Relaxed structures: I-43d Bi4Ge3O12(110) on R-3m NaLuS2(10-11)

2 cells of Bi4Ge3O12(110) on 6 of NaLuS2(10-11), with [1-11] along [2-31-1]; the film is strained by +2.7% and −3.3% in the plane and +0.6% along its normal. The learned potential PET-MAD placed the film on the substrate, for up to three pairs of terminations. DFT then relaxed up to 6 Å on each side of the interface, with the rest of the substrate held and the rest of the film rigid, and the same atoms of each slab alone.

The interface (40 Bi, 30 Ge, 36 Lu, 36 Na, 120 O and 72 S atoms), relaxed in r2SCAN+rVV10:
334
Lattice="-5.7972 -6.6333 0 11.5945 -13.2666 0 0 0 51.2" pbc="T T F"
Na 7.697 -16.4 6.634
Na -1.965 -9.767 6.634
Na 5.765 -9.767 6.634
S 5.822 -14.558 7.104
S -3.84 -7.925 7.104
S 3.89 -7.925 7.104
S 1.905 -14.633 7.151
S 9.635 -14.633 7.151
S -0.027 -8 7.151
Lu 3.843 -13.292 8.145
Lu 1.91 -6.659 8.145
Lu -0.022 -0.025 8.145
Lu 0.02 -13.216 8.187
Lu 7.75 -13.216 8.187
Lu -1.912 -6.582 8.187
S 5.778 -11.45 8.831
S -3.884 -4.817 8.831
S 3.845 -4.816 8.831
S 1.954 -11.489 8.869
S 9.683 -11.489 8.869
S 0.021 -4.855 8.869
Na 5.759 -16.137 9.586
Na 0.036 -9.518 9.6
Na 3.826 -9.503 9.586
Na 7.766 -9.518 9.6
Na -1.897 -2.885 9.6
Na 1.894 -2.87 9.586
S 3.874 -14.186 10.557
S 7.719 -14.182 10.563
S 1.942 -7.553 10.557
S -1.943 -7.549 10.563
S 5.787 -7.549 10.563
S 0.009 -0.92 10.557
Lu 1.935 -12.472 11.341
Lu 9.665 -12.472 11.341
Lu 0.003 -5.839 11.341
Lu 5.795 -12.466 11.351
Lu -3.867 -5.833 11.351
Lu 3.863 -5.833 11.351
S 5.797 -17.472 12.2
S 0 -10.839 12.2
S 3.865 -10.839 12.2
S 7.73 -10.839 12.2
S -1.932 -4.205 12.2
S 1.932 -4.205 12.2
Na 3.865 -15.518 12.998
Na 7.73 -15.518 12.998
Na -1.932 -8.885 12.998
Na 1.932 -8.885 12.998
Na 5.797 -8.885 12.998
Na 0 -2.252 12.998
S 1.932 -13.565 13.797
S 5.797 -13.565 13.797
S 9.662 -13.565 13.797
S -3.865 -6.932 13.797
S 0 -6.932 13.797
S 3.865 -6.932 13.797
Lu 5.797 -18.553 14.648
Lu 0 -11.92 14.648
Lu 3.865 -11.92 14.648
Lu 7.73 -11.92 14.648
Lu -1.932 -5.287 14.648
Lu 1.932 -5.287 14.648
S 3.865 -16.909 15.499
S 7.73 -16.909 15.499
S -1.932 -10.276 15.499
S 1.932 -10.276 15.499
S 5.797 -10.276 15.499
S 0 -3.642 15.499
Na 1.932 -14.955 16.298
Na 5.797 -14.955 16.298
Na 9.662 -14.955 16.298
Na -3.865 -8.322 16.298
Na 0 -8.322 16.298
Na 3.865 -8.322 16.298
S 5.797 -19.635 17.096
S 0 -13.002 17.096
S 3.865 -13.002 17.096
S 7.73 -13.002 17.096
S -1.932 -6.369 17.096
S 1.932 -6.369 17.096
Lu 1.932 -11.357 17.947
Lu 5.797 -11.357 17.947
Lu 9.662 -11.357 17.947
Lu -3.865 -4.724 17.947
Lu 0 -4.724 17.947
Lu 3.865 -4.724 17.947
S 5.797 -16.346 18.799
S 0 -9.713 18.799
S 3.865 -9.713 18.799
S 7.73 -9.713 18.799
S -1.932 -3.079 18.799
S 1.932 -3.079 18.799
Na 3.865 -14.393 19.597
Na 7.73 -14.393 19.597
Na -1.932 -7.759 19.597
Na 1.932 -7.759 19.597
Na 5.797 -7.759 19.597
Na 0 -1.126 19.597
S 1.932 -12.439 20.395
S 5.797 -12.439 20.395
S 9.662 -12.439 20.395
S -3.865 -5.806 20.395
S 0 -5.806 20.395
S 3.865 -5.806 20.395
Lu -1.968 -4.189 21.19
Lu 1.981 -4.197 21.17
Lu 5.757 -17.406 21.276
Lu 0.07 -10.779 21.295
Lu 3.803 -10.798 21.272
Lu 7.747 -10.81 21.286
S -1.948 -9.084 21.95
S 0.005 -2.467 21.91
S 5.8 -9.139 22.024
S 7.74 -15.738 22.05
S 1.937 -9.181 22.075
S 3.85 -15.812 22.195
Na 0.116 -7.123 22.757
Na 3.819 -7.243 22.909
Na -3.854 -7.143 22.922
Na 1.867 -13.759 23.018
Na 5.744 -13.777 22.993
Na 9.675 -13.735 23.011
S -1.945 -5.206 23.69
S 2.006 -5.166 23.677
S 5.898 -18.49 23.802
S 3.792 -11.898 23.826
S 7.726 -11.801 23.831
S -0.056 -11.78 23.89
Lu 0.024 -3.551 24.128
Lu 5.659 -10.169 24.34
Lu -1.887 -9.972 24.303
Lu 7.755 -16.696 24.42
Lu 3.975 -16.944 24.77
S -0.032 -8.396 25.011
Lu 1.908 -10.23 25.207
S 3.907 -8.667 25.276
S -1.77 -2.097 25.331
S 5.84 -15.232 25.367
S -3.892 -8.713 25.384
S 7.497 -8.602 25.543
Na 3.778 -6.116 26.051
Na -4.136 -6.255 26.705
O 4.094 -17.5 26.808
O 2.914 -11.327 26.971
Bi 3.9 -13.246 27.075
Na 8.034 -14.73 27.225
Bi 0.136 -3.033 27.249
O 2.052 -6.878 27.308
O 1.045 -9.68 27.382
O 7.463 -17 27.527
Ge 6.509 -8.065 27.505
Bi 0.163 -7.696 27.576
O 0.16 -1.008 27.646
O 5.2 -6.953 27.677
O 6.271 -13.518 27.922
Bi 7.927 -11.43 28.05
O 3.508 -4.658 28.082
O 2.178 -13.939 28.195
Bi 5.343 -16.662 28.258
Ge 2.349 -10.338 28.367
O 6.387 -9.539 28.458
O -2.573 -5.863 28.514
O 9.082 -13.259 28.588
O -1.721 -3.071 28.661
Ge -3.048 -4.214 28.819
Ge 10.792 -13.45 28.858
O 3.491 -9.163 28.923
O 5.868 -18.576 28.998
Bi 3.37 -6.859 28.956
O -2.048 -8.551 29.114
O 1.26 -3.205 29.209
O 4.202 -12.82 29.292
Ge 3.062 -3.528 29.285
O 3.392 -17.109 29.584
Ge 5.92 -13.209 29.601
O 1.828 -11.241 29.776
O 0.93 -7.61 29.756
O 6.851 -11.768 29.981
Bi -3.148 -7.072 30.216
Bi 5.313 -9.919 30.382
O -0.569 -1.073 30.358
Bi 2.288 -13.276 30.482
O -3.528 -4.377 30.586
Bi -0.472 -3.318 30.683
O 6.46 -14.292 30.843
O 5.162 -7.795 30.759
O -2.214 -10.618 30.916
Ge 0.337 -6.78 31.155
Ge 3.077 -16.616 31.265
O -1.406 -6.47 31.287
O 3.924 -15.103 31.419
O 1.026 -5.194 31.396
Bi 9.049 -13.467 31.595
Bi 0.329 -10.147 31.567
O 7.216 -9.517 31.568
O 9.245 -15.608 31.933
O 0.527 -12.271 31.905
O 3.726 -12.473 31.955
O 0.969 -2.574 32.053
Ge 8 -16.796 32.193
Ge 5.114 -6.861 32.231
O 9.412 -11.203 32.447
O 0.717 -7.886 32.447
O 6.374 -16.297 32.593
O 3.476 -6.347 32.593
Bi 5.405 -14.315 32.784
O 4.848 -10.153 32.816
O -3.848 -6.836 32.816
Bi 2.507 -4.365 32.784
O 10.718 -13.559 33.009
O 2.022 -10.242 33.009
Ge 3.489 -11.208 33.127
Ge 0.59 -1.258 33.127
O 7.792 -13.632 33.384
O -0.904 -10.315 33.384
O 5.769 -7.596 33.681
O -2.926 -4.279 33.681
Bi 6.565 -9.612 34.037
Bi -2.131 -6.295 34.037
Bi 5.117 -17.901 34.059
Bi 2.218 -7.951 34.059
O 4.319 -15.888 34.415
O 1.42 -5.938 34.415
O 3.45 -11.974 34.706
O 0.551 -2.024 34.706
Ge 7.834 -12.869 34.965
Ge -0.862 -9.552 34.965
O 6.369 -11.898 35.084
O -2.327 -8.581 35.084
Bi 1.06 -12.655 35.311
O 9.197 -11.821 35.279
O 0.502 -8.504 35.279
Bi -1.838 -2.705 35.311
O 2.032 -14.634 35.495
O -0.867 -4.684 35.495
O 5.066 -9.542 35.652
O -3.63 -6.225 35.652
Ge 3.666 -15.169 35.879
Ge 0.767 -5.219 35.879
O 8.073 -14.124 36.157
O -0.623 -10.807 36.157
O 4.879 -13.99 36.305
O 1.981 -4.04 36.305
Bi 4.685 -11.847 36.523
Bi -4.011 -8.53 36.523
O 5.774 -17.941 36.575
O 2.875 -7.991 36.575
O 8.301 -16.761 36.714
O 5.402 -6.811 36.714
Ge 4.58 -8.343 36.839
Ge -4.115 -5.026 36.839
O 2.192 -12.269 37.14
O -0.707 -2.319 37.14
O 3.54 -16.121 37.345
O 0.641 -6.171 37.345
Bi 6.836 -14.904 37.766
Bi 9.741 -11.59 37.772
Bi 1.045 -8.273 37.772
Bi 3.938 -4.954 37.766
O 6.438 -12.805 38.194
O -2.257 -9.488 38.194
O 5.091 -8.953 38.403
O -3.605 -5.636 38.403
Ge 1.678 -11.662 38.704
Ge -1.22 -1.712 38.704
O 11.193 -13.445 38.829
O 2.497 -10.129 38.829
Bi 1.788 -15.166 39.014
O 8.668 -14.631 38.966
O -0.028 -11.315 38.966
Bi -1.111 -5.216 39.014
O 7.773 -10.674 39.23
O -0.923 -7.357 39.23
O 5.184 -17.437 39.378
O 2.285 -7.487 39.378
Ge 6.563 -11.855 39.661
Ge -2.132 -8.538 39.661
O 4.93 -11.219 39.822
O -3.766 -7.902 39.822
O 2.028 -12.914 39.863
O -0.871 -2.964 39.863
O 6.353 -15.033 40.23
Bi 3.947 -9.29 40.232
Bi -4.749 -5.973 40.232
O 3.454 -5.083 40.23
O 3.557 -15.195 40.325
O 0.658 -5.245 40.325
Ge 5.021 -16.134 40.503
Ge 2.123 -6.184 40.503
O 6.481 -8.939 41.011
O -2.215 -5.622 41.011
Bi 3.81 -12.87 41.152
Bi 0.911 -2.92 41.152
O 6.874 -12.535 41.319
O -1.822 -9.219 41.319
Bi 8.173 -14.681 41.432
Bi -0.523 -11.365 41.432
O 2.89 -10.909 41.698
O -0.008 -0.96 41.698
O 5.118 -16.868 42.082
O 7.949 -16.801 42.111
O 2.219 -6.918 42.082
O 5.051 -6.851 42.111
O 2.232 -13.623 42.435
Ge 6.445 -7.858 42.389
Ge -2.251 -4.542 42.389
O -0.666 -3.673 42.435
O 9.427 -12.787 42.742
O 0.731 -9.47 42.742
Bi 8.7 -10.751 42.99
Bi 0.004 -7.435 42.99
O 6.824 -14.489 43.144
O 3.925 -4.54 43.144
Ge 10.949 -13.547 43.22
Ge 6.297 -12.836 43.207
Ge 2.253 -10.23 43.22
Ge -2.399 -9.519 43.207
O 4.564 -12.788 43.402
O 1.665 -2.838 43.402
O 6.311 -19.009 43.746
O 3.412 -9.059 43.746
Bi 6.167 -16.904 43.987
Bi 3.269 -6.954 43.987
O 7.109 -11.674 44.139
O -1.587 -8.357 44.139
O 6.622 -8.16 44.111
O -2.074 -4.843 44.111
O 1.849 -11.522 44.344
O -1.05 -1.572 44.344
Bi 2.592 -13.46 44.533
Bi -0.307 -3.51 44.533
O 4.123 -16.833 44.566
O 1.224 -6.883 44.566

The strained slab of I-43d Bi4Ge3O12(110) alone (40 Bi, 30 Ge and 120 O atoms), relaxed in r2SCAN+rVV10:
190
Lattice="-5.7972 -6.6333 0 11.5945 -13.2666 0 0 0 30.72" pbc="T T F"
Bi 3.848 -13.299 6.729
O 1.659 -7.059 6.678
O 4.242 -16.774 6.775
O 3.505 -11.248 6.891
O 4.749 -6.913 6.936
Bi 0.417 -3.184 6.86
O 0.126 -1.157 6.89
Bi -0.065 -8.081 7.236
O 7.498 -16.715 7.269
O 6.009 -13.806 7.287
Bi 8.293 -11.257 7.39
O 0.842 -9.951 7.441
O 2.964 -4.462 7.477
O 1.755 -13.406 7.62
Ge 6.088 -7.661 7.612
O 9.217 -13.13 7.769
Ge 2.451 -10.363 7.999
O 6.406 -9.276 8.048
O -1.385 -3.419 7.962
Ge 10.873 -13.509 8.148
O -2.458 -5.927 8.068
Bi 2.978 -6.737 8.228
Ge -2.939 -4.271 8.191
Bi 5.591 -16.627 8.329
O 3.391 -8.972 8.486
O 6.035 -18.742 8.556
O -2.052 -8.538 8.808
O 1.202 -3.029 8.826
O 4.146 -13.216 8.861
Ge 2.982 -3.478 8.881
Ge 5.963 -13.276 8.954
O 6.685 -11.711 9.136
O 0.634 -7.466 9.182
O 9.195 -10.663 9.254
O 2.175 -11.184 9.562
O -0.749 -1.159 9.676
Bi 5.276 -9.946 9.844
Bi -3.256 -6.946 9.758
Bi 2.322 -13.289 10.107
O -3.39 -4.356 10.068
O 5.235 -7.727 10.154
Bi -0.578 -3.299 10.221
O 6.527 -14.184 10.336
O 3.587 -4.126 10.388
Ge 0.215 -6.747 10.719
Ge 3.023 -16.635 10.82
O -1.504 -6.452 10.943
O 0.996 -5.2 10.892
O 3.88 -15.131 10.981
Bi 9.05 -13.442 11.057
Bi 0.38 -10.171 11.059
O 7.147 -9.59 11.079
O 0.545 -12.275 11.448
O 9.236 -15.572 11.483
O 3.762 -12.532 11.51
O 0.949 -2.564 11.515
Ge 8.017 -16.799 11.688
Ge 5.118 -6.875 11.696
O 9.42 -11.212 11.938
O 0.724 -7.896 11.938
O 6.382 -16.307 12.085
O 3.483 -6.357 12.085
Bi 5.413 -14.325 12.276
O 4.856 -10.162 12.307
O -3.84 -6.846 12.307
Bi 2.514 -4.375 12.276
O 10.725 -13.568 12.501
O 2.029 -10.252 12.501
Ge 3.496 -11.218 12.618
Ge 0.598 -1.268 12.618
O 7.799 -13.641 12.876
O -0.897 -10.325 12.876
O 5.777 -7.605 13.172
O -2.919 -4.289 13.172
Bi 6.573 -9.621 13.529
Bi -2.123 -6.305 13.529
Bi 5.124 -17.911 13.55
Bi 2.225 -7.961 13.55
O 4.326 -15.898 13.907
O 1.427 -5.948 13.907
O 3.457 -11.984 14.197
O 0.559 -2.034 14.197
Ge 7.841 -12.878 14.456
Ge -0.855 -9.562 14.456
O 6.376 -11.907 14.575
O -2.32 -8.591 14.575
Bi 1.068 -12.665 14.803
O 9.205 -11.83 14.771
O 0.509 -8.514 14.771
Bi -1.831 -2.715 14.803
O 2.039 -14.644 14.986
O -0.859 -4.694 14.986
O 5.073 -9.551 15.143
O -3.623 -6.235 15.143
Ge 3.673 -15.179 15.37
Ge 0.775 -5.229 15.37
O 8.08 -14.133 15.648
O -0.616 -10.817 15.648
O 4.887 -13.999 15.797
O 1.988 -4.049 15.797
Bi 4.692 -11.857 16.014
Bi -4.004 -8.54 16.014
O 5.781 -17.95 16.066
O 2.883 -8 16.066
O 8.308 -16.77 16.205
O 5.409 -6.821 16.205
Ge 4.588 -8.352 16.33
Ge -4.108 -5.036 16.33
O 2.199 -12.279 16.632
O -0.699 -2.329 16.632
O 3.547 -16.13 16.836
O 0.648 -6.18 16.836
Bi 6.843 -14.914 17.257
Bi 9.748 -11.599 17.263
Bi 1.052 -8.283 17.263
Bi 3.945 -4.964 17.257
O 6.446 -12.814 17.685
O -2.25 -9.497 17.685
O 5.099 -8.962 17.894
O -3.597 -5.646 17.894
Ge 1.686 -11.672 18.195
Ge -1.213 -1.722 18.195
O 11.2 -13.455 18.321
O 2.505 -10.138 18.321
Bi 1.795 -15.176 18.506
O 8.675 -14.641 18.457
O -0.021 -11.324 18.457
Bi -1.103 -5.226 18.506
O 7.78 -10.684 18.722
O -0.915 -7.367 18.722
O 5.191 -17.447 18.869
O 2.292 -7.497 18.869
Ge 6.571 -11.864 19.152
Ge -2.125 -8.548 19.152
O 4.937 -11.228 19.313
O -3.758 -7.912 19.313
O 2.035 -12.924 19.354
O -0.864 -2.974 19.354
O 6.36 -15.043 19.721
Bi 3.954 -9.299 19.723
Bi -4.741 -5.983 19.723
O 3.462 -5.093 19.721
O 3.564 -15.205 19.816
O 0.665 -5.255 19.816
Ge 5.029 -16.144 19.994
Ge 2.13 -6.194 19.994
O 6.488 -8.948 20.502
O -2.208 -5.632 20.502
Bi 3.817 -12.88 20.644
Bi 0.919 -2.93 20.644
O 6.881 -12.545 20.81
O -1.815 -9.228 20.81
Bi 8.18 -14.691 20.924
Bi -0.516 -11.374 20.924
O 2.898 -10.919 21.19
O -0.001 -0.969 21.19
O 5.125 -16.878 21.573
O 7.957 -16.811 21.603
O 2.227 -6.928 21.573
O 5.058 -6.861 21.603
O 2.24 -13.633 21.927
Ge 6.452 -7.868 21.88
Ge -2.243 -4.551 21.88
O -0.659 -3.683 21.927
O 9.434 -12.796 22.233
O 0.739 -9.48 22.233
Bi 8.707 -10.761 22.482
Bi 0.011 -7.444 22.482
O 6.832 -14.499 22.636
O 3.933 -4.549 22.636
Ge 10.957 -13.556 22.711
Ge 6.305 -12.845 22.698
Ge 2.261 -10.24 22.711
Ge -2.391 -9.529 22.698
O 4.571 -12.798 22.893
O 1.672 -2.848 22.893
O 6.318 -19.018 23.238
O 3.419 -9.069 23.238
Bi 6.175 -16.913 23.478
Bi 3.276 -6.964 23.478
O 7.116 -11.684 23.631
O -1.579 -8.367 23.631
O 6.63 -8.169 23.602
O -2.066 -4.853 23.602
O 1.856 -11.532 23.835
O -1.042 -1.582 23.835
Bi 2.599 -13.47 24.024
Bi -0.299 -3.52 24.024
O 4.13 -16.843 24.057
O 1.232 -6.893 24.057
